Relaxed structures from a DFT study of CH2C(O)CHC(CH2)O adsorbed on Si-terminated PtSi(011) (axes b < a < c)

They can include metastable forms and reference structures, such as a clean host or a free molecule. Learned potentials proposed many of the starting structures, and made any amorphous part.

A slab (C5H5O2Pt48Si48), relaxed in rev-vdW-DF2 with the first 48 atoms held:
108
Lattice="13.2958 0 0 -5.9615 11.8844 0 0 0 22.5" pbc="T T F"
Si 6.135 1.099 6
Si 12.101 1.52 6
Si 1.321 4.07 6
Si 7.286 4.491 6
Si -3.494 7.041 6
Si 2.472 7.462 6
Si 4.988 10.012 6
Si -2.342 10.433 6
Pt 3.877 0.831 6.859
Pt 8.06 2.352 6.859
Pt -0.938 3.802 6.859
Pt 3.245 5.323 6.859
Pt 7.544 6.773 6.859
Pt -1.569 8.294 6.859
Pt 2.729 9.744 6.859
Pt 6.912 11.265 6.859
Pt 10.164 0.376 7.21
Pt 1.167 1.826 7.21
Pt 5.35 3.347 7.21
Pt 9.648 4.797 7.21
Pt 0.535 6.318 7.21
Pt 4.834 7.768 7.21
Pt -4.279 9.289 7.21
Pt 0.019 10.739 7.21
Si 7.906 0.108 8.069
Si 10.422 2.658 8.069
Si 3.091 3.079 8.069
Si 5.607 5.629 8.069
Si -1.723 6.051 8.069
Si 0.793 8.601 8.069
Si 6.758 9.022 8.069
Si -4.021 11.572 8.069
Si 4.608 0.151 9.099
Si 7.124 2.701 9.099
Si -0.206 3.122 9.099
Si 2.31 5.672 9.099
Si 8.275 6.093 9.099
Si -2.505 8.643 9.099
Si 3.461 9.065 9.099
Si 5.977 11.615 9.099
Pt 0.567 0.984 9.958
Pt 4.866 2.433 9.958
Pt 9.049 3.955 9.958
Pt 0.051 5.405 9.958
Pt 4.234 6.926 9.958
Pt 8.533 8.376 9.958
Pt -0.58 9.897 9.958
Pt 3.719 11.347 9.958
Pt 1.555 7.917 10.219
Pt 5.808 9.39 10.231
Pt 6.952 0.454 10.3
Pt 11.168 1.975 10.275
Pt 2.13 3.431 10.255
Pt 6.373 4.94 10.291
Pt -2.696 6.406 10.258
Pt -3.272 10.883 10.258
Si -0.728 7.622 11.011
Si 2.841 1.296 11.131
Si 8.929 1.648 11.126
Si -1.993 4.27 11.136
Si 4.137 4.589 11.093
Si 6.543 7.242 11.111
Si 7.789 10.562 11.11
Si 1.715 10.2 11.197
Si 3.192 7.176 12.217
Si -0.457 1.239 12.295
Si 5.509 1.656 12.323
Si 8.002 4.227 12.312
Si 0.673 4.562 12.284
Si 9.15 7.59 12.293
Si -1.599 10.17 12.289
Si 4.366 10.603 12.285
Pt 0.847 6.903 12.818
Pt 5.199 8.383 12.906
Pt 10.518 1.026 13.046
Pt -3.921 9.904 13.037
Pt 1.519 2.421 13.053
Pt 5.671 3.99 13.142
Pt 2.98 4.866 13.132
Pt 9.983 5.408 13.096
Pt -1.822 7.866 13.114
Pt 3.563 0.437 13.225
Pt 7.776 1.928 13.19
Pt 6.668 10.817 13.185
Pt 0.372 11.288 13.196
Pt -1.274 3.434 13.255
Pt 7.212 6.413 13.271
Pt 2.468 9.33 13.335
Si -1.019 5.775 14.104
Si 4.876 6.204 14.061
Si 0.161 8.941 14.09
Si 1.271 0.159 14.182
Si 3.784 2.733 14.174
Si 9.723 3.171 14.203
Si 7.456 8.695 14.17
Si 2.675 11.732 14.176
O 4.222 6.665 15.566
C 3.187 8.813 15.643
H 4.192 9.236 15.643
O 0.277 8.396 15.729
C 3.097 7.421 15.761
C -0.513 6.109 15.97
C 1.915 6.668 16.035
C 0.604 7.091 15.959
H 2.415 9.391 16.148
H 2.07 5.601 16.205
H -0.216 5.166 16.447
H -1.414 6.512 16.456

A slab (C5H5O2Pt48Si48), relaxed in rev-vdW-DF2 with the first 48 atoms held:
108
Lattice="13.2958 0 0 -5.9615 11.8844 0 0 0 22.5" pbc="T T F"
Si 6.135 1.099 6
Si 12.101 1.52 6
Si 1.321 4.07 6
Si 7.286 4.491 6
Si -3.494 7.041 6
Si 2.472 7.462 6
Si 4.988 10.012 6
Si -2.342 10.433 6
Pt 3.877 0.831 6.859
Pt 8.06 2.352 6.859
Pt -0.938 3.802 6.859
Pt 3.245 5.323 6.859
Pt 7.544 6.773 6.859
Pt -1.569 8.294 6.859
Pt 2.729 9.744 6.859
Pt 6.912 11.265 6.859
Pt 10.164 0.376 7.21
Pt 1.167 1.826 7.21
Pt 5.35 3.347 7.21
Pt 9.648 4.797 7.21
Pt 0.535 6.318 7.21
Pt 4.834 7.768 7.21
Pt -4.279 9.289 7.21
Pt 0.019 10.739 7.21
Si 7.906 0.108 8.069
Si 10.422 2.658 8.069
Si 3.091 3.079 8.069
Si 5.607 5.629 8.069
Si -1.723 6.051 8.069
Si 0.793 8.601 8.069
Si 6.758 9.022 8.069
Si -4.021 11.572 8.069
Si 4.608 0.151 9.099
Si 7.124 2.701 9.099
Si -0.206 3.122 9.099
Si 2.31 5.672 9.099
Si 8.275 6.093 9.099
Si -2.505 8.643 9.099
Si 3.461 9.065 9.099
Si 5.977 11.615 9.099
Pt 0.567 0.984 9.958
Pt 4.866 2.433 9.958
Pt 9.049 3.955 9.958
Pt 0.051 5.405 9.958
Pt 4.234 6.926 9.958
Pt 8.533 8.376 9.958
Pt -0.58 9.897 9.958
Pt 3.719 11.347 9.958
Pt 1.562 7.911 10.213
Pt 6.941 0.471 10.29
Pt 11.17 1.972 10.273
Pt 2.132 3.433 10.259
Pt 6.375 4.937 10.281
Pt -2.69 6.404 10.273
Pt 5.806 9.383 10.259
Pt -3.273 10.883 10.259
Si -0.706 7.611 11.015
Si 2.844 1.295 11.13
Si 8.934 1.646 11.128
Si -1.988 4.265 11.137
Si 4.141 4.592 11.093
Si 6.522 7.24 11.127
Si 1.703 10.216 11.115
Si 7.793 10.556 11.118
Si -0.452 1.233 12.295
Si 5.511 1.65 12.321
Si 8.014 4.208 12.309
Si 0.694 4.572 12.268
Si 3.225 7.166 12.256
Si 9.153 7.575 12.29
Si -1.595 10.153 12.296
Si 4.379 10.583 12.285
Pt 0.871 6.915 12.854
Pt 10.534 1.012 13.048
Pt 5.191 8.367 13.015
Pt -3.917 9.89 13.044
Pt 1.52 2.42 13.052
Pt 5.686 3.97 13.125
Pt 2.996 4.856 13.138
Pt 9.998 5.383 13.122
Pt -1.819 7.845 13.094
Pt 0.363 11.305 13.147
Pt 3.56 0.428 13.223
Pt 7.796 1.899 13.201
Pt 2.425 9.356 13.187
Pt 6.669 10.807 13.191
Pt -1.253 3.44 13.261
Pt 7.223 6.389 13.252
Si -0.995 5.777 14.098
Si 4.907 6.146 14.132
Si 0.165 8.967 14.101
Si 1.274 0.152 14.177
Si 3.791 2.722 14.174
Si 9.733 3.133 14.178
Si 7.459 8.671 14.168
Si 2.674 11.65 14.157
O -0.529 6.061 15.715
C 4.313 6.438 15.946
C 0.504 6.952 15.934
H 1.86 5.348 15.986
C 1.774 6.438 16.011
C 3.009 7.213 16.005
C 0.118 8.388 15.968
O 3.035 8.454 15.951
H 4.238 5.446 16.419
H 5.102 7.031 16.433
H -0.902 8.51 16.357
H 0.848 8.991 16.523

A slab (C5H5O2Pt48Si48), relaxed in rev-vdW-DF2 with the first 48 atoms held:
108
Lattice="13.2958 0 0 -5.9615 11.8844 0 0 0 22.5" pbc="T T F"
Si 6.135 1.099 6
Si 12.101 1.52 6
Si 1.321 4.07 6
Si 7.286 4.491 6
Si -3.494 7.041 6
Si 2.472 7.462 6
Si 4.988 10.012 6
Si -2.342 10.433 6
Pt 3.877 0.831 6.859
Pt 8.06 2.352 6.859
Pt -0.938 3.802 6.859
Pt 3.245 5.323 6.859
Pt 7.544 6.773 6.859
Pt -1.569 8.294 6.859
Pt 2.729 9.744 6.859
Pt 6.912 11.265 6.859
Pt 10.164 0.376 7.21
Pt 1.167 1.826 7.21
Pt 5.35 3.347 7.21
Pt 9.648 4.797 7.21
Pt 0.535 6.318 7.21
Pt 4.834 7.768 7.21
Pt -4.279 9.289 7.21
Pt 0.019 10.739 7.21
Si 7.906 0.108 8.069
Si 10.422 2.658 8.069
Si 3.091 3.079 8.069
Si 5.607 5.629 8.069
Si -1.723 6.051 8.069
Si 0.793 8.601 8.069
Si 6.758 9.022 8.069
Si -4.021 11.572 8.069
Si 4.608 0.151 9.099
Si 7.124 2.701 9.099
Si -0.206 3.122 9.099
Si 2.31 5.672 9.099
Si 8.275 6.093 9.099
Si -2.505 8.643 9.099
Si 3.461 9.065 9.099
Si 5.977 11.615 9.099
Pt 0.567 0.984 9.958
Pt 4.866 2.433 9.958
Pt 9.049 3.955 9.958
Pt 0.051 5.405 9.958
Pt 4.234 6.926 9.958
Pt 8.533 8.376 9.958
Pt -0.58 9.897 9.958
Pt 3.719 11.347 9.958
Pt 2.124 3.414 10.226
Pt 1.541 7.924 10.234
Pt 6.946 0.471 10.258
Pt 11.174 1.967 10.265
Pt 6.387 4.941 10.274
Pt -2.687 6.414 10.289
Pt 5.804 9.372 10.288
Pt -3.263 10.881 10.268
Si 4.121 4.621 11.003
Si 2.846 1.284 11.137
Si 8.941 1.638 11.123
Si -1.99 4.267 11.117
Si 6.532 7.242 11.144
Si -0.707 7.605 11.105
Si 1.7 10.217 11.123
Si 7.804 10.545 11.127
Si 0.702 4.574 12.239
Si -0.422 1.185 12.29
Si 5.546 1.629 12.303
Si 8.076 4.207 12.307
Si 3.253 7.188 12.257
Si 9.236 7.56 12.304
Si -1.559 10.131 12.305
Si 4.407 10.528 12.298
Pt 0.915 6.928 12.92
Pt 10.551 0.969 13.024
Pt 5.705 3.947 13.01
Pt 3.006 4.872 13.038
Pt -3.866 9.883 13.045
Pt 1.562 2.386 13.053
Pt 0.41 11.341 13.066
Pt 7.843 1.906 13.21
Pt -1.223 3.385 13.185
Pt 10.058 5.372 13.155
Pt 7.272 6.381 13.245
Pt -1.76 7.834 13.247
Pt 5.2 8.312 13.157
Pt 2.441 9.337 13.204
Pt 6.691 10.766 13.21
Pt 3.602 0.441 13.259
Si 3.809 2.782 14.12
Si -0.9 5.692 14.114
Si 4.97 6.02 14.113
Si 1.299 0.132 14.162
Si 9.793 3.115 14.168
Si 7.537 8.653 14.18
Si 0.178 9.053 14.16
Si 2.692 11.635 14.168
O -0.252 5.519 15.653
O 4.44 5.735 15.705
H 2.058 6.407 15.744
C 2.118 5.32 15.849
C 3.4 4.816 15.868
C 3.843 3.392 15.976
C 0.816 4.67 15.974
C 0.517 3.407 16.335
H -0.524 3.089 16.381
H 4.873 3.339 16.353
H 1.274 2.689 16.633
H 3.191 2.78 16.609

A slab (C5H5O2Pt48Si48), relaxed in rev-vdW-DF2 with the first 48 atoms held:
108
Lattice="13.2958 0 0 -5.9615 11.8844 0 0 0 22.5" pbc="T T F"
Si 6.135 1.099 6
Si 12.101 1.52 6
Si 1.321 4.07 6
Si 7.286 4.491 6
Si -3.494 7.041 6
Si 2.472 7.462 6
Si 4.988 10.012 6
Si -2.342 10.433 6
Pt 3.877 0.831 6.859
Pt 8.06 2.352 6.859
Pt -0.938 3.802 6.859
Pt 3.245 5.323 6.859
Pt 7.544 6.773 6.859
Pt -1.569 8.294 6.859
Pt 2.729 9.744 6.859
Pt 6.912 11.265 6.859
Pt 10.164 0.376 7.21
Pt 1.167 1.826 7.21
Pt 5.35 3.347 7.21
Pt 9.648 4.797 7.21
Pt 0.535 6.318 7.21
Pt 4.834 7.768 7.21
Pt -4.279 9.289 7.21
Pt 0.019 10.739 7.21
Si 7.906 0.108 8.069
Si 10.422 2.658 8.069
Si 3.091 3.079 8.069
Si 5.607 5.629 8.069
Si -1.723 6.051 8.069
Si 0.793 8.601 8.069
Si 6.758 9.022 8.069
Si -4.021 11.572 8.069
Si 4.608 0.151 9.099
Si 7.124 2.701 9.099
Si -0.206 3.122 9.099
Si 2.31 5.672 9.099
Si 8.275 6.093 9.099
Si -2.505 8.643 9.099
Si 3.461 9.065 9.099
Si 5.977 11.615 9.099
Pt 0.567 0.984 9.958
Pt 4.866 2.433 9.958
Pt 9.049 3.955 9.958
Pt 0.051 5.405 9.958
Pt 4.234 6.926 9.958
Pt 8.533 8.376 9.958
Pt -0.58 9.897 9.958
Pt 3.719 11.347 9.958
Pt -2.684 6.383 10.226
Pt -3.277 10.894 10.243
Pt 6.952 0.461 10.287
Pt 11.181 1.97 10.271
Pt 2.131 3.44 10.259
Pt 6.355 4.935 10.261
Pt 1.574 7.905 10.27
Pt 5.793 9.391 10.287
Si -0.688 7.59 11.005
Si 2.845 1.304 11.127
Si 8.951 1.634 11.128
Si -1.962 4.254 11.149
Si 4.123 4.608 11.121
Si 6.489 7.242 11.097
Si 1.716 10.211 11.133
Si 7.777 10.576 11.116
Si 9.168 7.56 12.238
Si -0.42 1.232 12.315
Si 5.544 1.617 12.297
Si 8.049 4.151 12.283
Si 0.725 4.599 12.303
Si 3.252 7.173 12.305
Si -1.563 10.164 12.268
Si 4.429 10.544 12.3
Pt 10.577 0.984 13.049
Pt 5.722 3.935 13.022
Pt 10.026 5.371 13.026
Pt 0.88 6.913 13.03
Pt -1.82 7.862 13.025
Pt -3.906 9.897 12.961
Pt 1.549 2.432 13.07
Pt 5.236 8.347 13.146
Pt 0.396 11.294 13.123
Pt 3.58 0.422 13.209
Pt 7.834 1.857 13.212
Pt 3.023 4.876 13.206
Pt 7.235 6.345 13.151
Pt 2.472 9.349 13.222
Pt -1.219 3.451 13.305
Pt 6.718 10.808 13.251
Si -1.055 5.801 14.14
Si 7.554 8.642 14.111
Si 0.182 9.006 14.109
Si 1.317 0.145 14.168
Si 3.83 2.721 14.175
Si 9.768 3.108 14.16
Si 4.967 6.09 14.163
Si 2.715 11.622 14.175
O 8.129 8.345 15.657
O -1.219 6.338 15.765
C -1.525 7.685 15.894
C -0.358 8.638 15.931
C 9.201 7.494 15.956
C -2.807 8.169 15.958
H -2.881 9.257 16.043
H 7.944 5.809 16.24
C 8.961 6.2 16.239
H 0.509 8.179 16.431
H 9.779 5.543 16.53
H -0.625 9.567 16.453

A slab (C5H5O2Pt48Si48), relaxed in rev-vdW-DF2 with the first 48 atoms held:
108
Lattice="13.2958 0 0 -5.9615 11.8844 0 0 0 22.5" pbc="T T F"
Si 6.135 1.099 6
Si 12.101 1.52 6
Si 1.321 4.07 6
Si 7.286 4.491 6
Si -3.494 7.041 6
Si 2.472 7.462 6
Si 4.988 10.012 6
Si -2.342 10.433 6
Pt 3.877 0.831 6.859
Pt 8.06 2.352 6.859
Pt -0.938 3.802 6.859
Pt 3.245 5.323 6.859
Pt 7.544 6.773 6.859
Pt -1.569 8.294 6.859
Pt 2.729 9.744 6.859
Pt 6.912 11.265 6.859
Pt 10.164 0.376 7.21
Pt 1.167 1.826 7.21
Pt 5.35 3.347 7.21
Pt 9.648 4.797 7.21
Pt 0.535 6.318 7.21
Pt 4.834 7.768 7.21
Pt -4.279 9.289 7.21
Pt 0.019 10.739 7.21
Si 7.906 0.108 8.069
Si 10.422 2.658 8.069
Si 3.091 3.079 8.069
Si 5.607 5.629 8.069
Si -1.723 6.051 8.069
Si 0.793 8.601 8.069
Si 6.758 9.022 8.069
Si -4.021 11.572 8.069
Si 4.608 0.151 9.099
Si 7.124 2.701 9.099
Si -0.206 3.122 9.099
Si 2.31 5.672 9.099
Si 8.275 6.093 9.099
Si -2.505 8.643 9.099
Si 3.461 9.065 9.099
Si 5.977 11.615 9.099
Pt 0.567 0.984 9.958
Pt 4.866 2.433 9.958
Pt 9.049 3.955 9.958
Pt 0.051 5.405 9.958
Pt 4.234 6.926 9.958
Pt 8.533 8.376 9.958
Pt -0.58 9.897 9.958
Pt 3.719 11.347 9.958
Pt 2.126 3.418 10.227
Pt 1.541 7.923 10.247
Pt 6.947 0.47 10.259
Pt 11.174 1.969 10.265
Pt 6.387 4.94 10.27
Pt -2.689 6.415 10.28
Pt 5.803 9.374 10.287
Pt -3.265 10.881 10.267
Si 4.122 4.622 11.005
Si 2.848 1.285 11.134
Si 8.941 1.636 11.124
Si -1.99 4.271 11.115
Si 6.53 7.243 11.137
Si -0.705 7.601 11.107
Si 1.699 10.218 11.128
Si 7.801 10.548 11.125
Si -0.425 1.187 12.29
Si 5.545 1.624 12.301
Si 8.076 4.199 12.302
Si 0.689 4.584 12.254
Si 3.242 7.191 12.261
Si 9.235 7.569 12.295
Si -1.559 10.135 12.305
Si 4.402 10.527 12.302
Pt 10.545 0.967 13.024
Pt 1.563 2.392 13.036
Pt 5.707 3.944 12.992
Pt 3.002 4.878 13.038
Pt 0.904 6.924 12.957
Pt -3.871 9.892 13.04
Pt 10.05 5.378 13.138
Pt 0.409 11.341 13.069
Pt 7.843 1.905 13.211
Pt -1.234 3.378 13.179
Pt 7.279 6.382 13.232
Pt -1.772 7.839 13.232
Pt 5.202 8.312 13.15
Pt 2.436 9.334 13.21
Pt 6.69 10.77 13.211
Pt 3.601 0.446 13.261
Si 3.809 2.788 14.121
Si -0.928 5.683 14.128
Si 4.994 6.014 14.098
Si 1.296 0.149 14.154
Si 9.791 3.122 14.169
Si 7.536 8.656 14.178
Si 0.165 9.056 14.167
Si 2.688 11.633 14.172
O 4.551 5.686 15.711
H 2.166 6.434 15.801
C 3.495 4.811 15.897
C 2.226 5.346 15.885
C -0.313 5.434 15.939
C 3.851 3.369 15.987
C 0.96 4.611 16.023
O 0.894 3.383 16.145
H 4.861 3.233 16.395
H -0.184 6.448 16.352
H 3.092 2.802 16.54
H -1.111 4.904 16.481
